Relaxed structures from a DFT study of BH3 adsorbed on bare α-Al2O3(0001)

They can include metastable forms and reference structures, such as a clean host or a free molecule. Learned potentials proposed many of the starting structures, and made any amorphous part.

A slab (Al56BH3O84), relaxed in r2SCAN+rVV10 with the first 35 atoms held:
144
Lattice="12.5758 0 0 -6.2879 10.891 0 0 0 24" pbc="T T F"
Al 0.001 0 5
Al 8.085 1.556 5
Al 3.594 3.112 5
Al -0.897 4.668 5
Al 7.187 6.224 5
Al 2.696 7.78 5
Al -1.796 9.335 5
O 11.002 0.59 5.137
O 1.299 1.069 5.137
O 3.871 1.453 5.137
O 6.511 2.146 5.137
O 9.383 2.625 5.137
O -0.621 3.009 5.137
O 2.019 3.702 5.137
O 4.892 4.181 5.137
O 7.464 4.565 5.137
O -2.472 5.258 5.137
O 0.401 5.737 5.137
O 2.972 6.121 5.137
O 5.612 6.814 5.137
O -4.091 7.293 5.137
O -1.519 7.677 5.137
O 1.121 8.369 5.137
O 3.994 8.848 5.137
O 6.565 9.233 5.137
O -3.37 9.925 5.137
O -0.498 10.404 5.137
O 2.074 10.789 5.137
Al 5.391 1.038 6.002
Al 0.899 2.594 6.002
Al 8.984 4.149 6.002
Al 4.492 5.705 6.002
Al 0.001 7.261 6.002
Al -4.49 8.817 6.002
Al 3.594 10.373 6.002
Al 2.695 0.52 6.283
Al 10.781 2.075 6.284
Al 6.29 3.631 6.284
Al 1.796 5.187 6.284
Al -2.694 6.742 6.282
Al 5.39 8.299 6.283
Al 0.9 9.854 6.283
O 4.277 0.064 7.285
O 6.792 0.562 7.281
O 9.594 0.934 7.281
O -0.212 1.618 7.282
O 2.301 2.117 7.281
O 5.1 2.488 7.286
O 7.868 3.174 7.282
O 10.382 3.675 7.276
O 0.616 4.046 7.283
O 3.377 4.732 7.281
O 5.893 5.229 7.281
O 8.694 5.601 7.28
O -1.112 6.285 7.28
O 1.403 6.786 7.281
O 4.205 7.158 7.282
O 6.972 7.84 7.28
O -3.088 8.338 7.278
O -0.286 8.713 7.28
O 2.481 9.398 7.282
O 4.996 9.896 7.28
O -4.777 10.267 7.278
Al 0.004 0 8.172
Al 8.085 1.557 8.175
Al 3.588 3.116 8.167
Al -0.898 4.665 8.171
Al 7.186 6.223 8.176
Al 2.696 7.781 8.177
Al -1.793 9.332 8.171
Al 5.389 1.038 8.586
Al 0.894 2.597 8.607
Al 8.984 4.151 8.582
Al 4.492 5.709 8.585
Al 0.004 7.259 8.584
Al -4.493 8.811 8.579
Al 3.598 10.375 8.583
O 8.376 0.107 9.477
O 11.183 0.483 9.473
O 1.131 0.974 9.475
O 3.861 1.662 9.492
O 6.683 2.032 9.478
O 9.199 2.535 9.478
O -0.626 3.228 9.458
O 2.203 3.576 9.495
O 4.709 4.086 9.471
O 7.474 4.773 9.477
O -2.303 5.149 9.477
O 0.219 5.644 9.475
O 2.983 6.327 9.479
O 5.788 6.704 9.478
O 8.301 7.199 9.477
O -1.505 7.885 9.477
O 1.296 8.258 9.478
O 3.812 8.757 9.478
O 6.58 9.443 9.472
O -3.191 9.805 9.462
O -0.679 10.311 9.475
Al 2.696 0.487 10.426
Al 10.794 2.084 10.469
Al 6.292 3.632 10.471
Al 1.791 5.179 10.482
Al -2.694 6.744 10.474
Al 5.395 8.307 10.474
Al 0.906 9.855 10.474
Al 3.599 3.133 10.737
Al -0.894 4.667 10.746
Al 0.009 0.023 10.753
Al 8.094 1.559 10.756
Al 7.186 6.227 10.758
Al 2.699 7.778 10.758
Al -1.788 9.336 10.752
O 6.974 0.449 11.625
O 9.615 1.144 11.618
O -0.385 1.546 11.603
O 5.107 2.692 11.605
O 7.686 3.082 11.621
O -2.012 3.564 11.627
O 0.618 4.25 11.61
O 3.197 4.638 11.621
O 6.063 5.116 11.62
O 8.706 5.811 11.623
O -1.296 6.195 11.616
O 1.577 6.672 11.625
O 4.22 7.368 11.625
O 6.791 7.754 11.624
O -2.915 8.236 11.619
O -0.273 8.923 11.624
O 2.303 9.307 11.62
O 5.181 9.795 11.619
O -4.753 10.482 11.597
O -2.196 10.879 11.592
O 2.463 2.026 11.722
Al 5.403 1.039 11.775
Al 8.986 4.152 11.76
Al 4.492 5.71 11.782
Al 0.002 7.263 11.765
Al -4.49 8.823 11.775
Al 3.602 10.376 11.763
Al 0.822 2.636 12.084
B 2.58 1.931 13.278
H 2.586 0.811 13.689
H 1.419 2.415 13.681
H 3.387 2.697 13.72
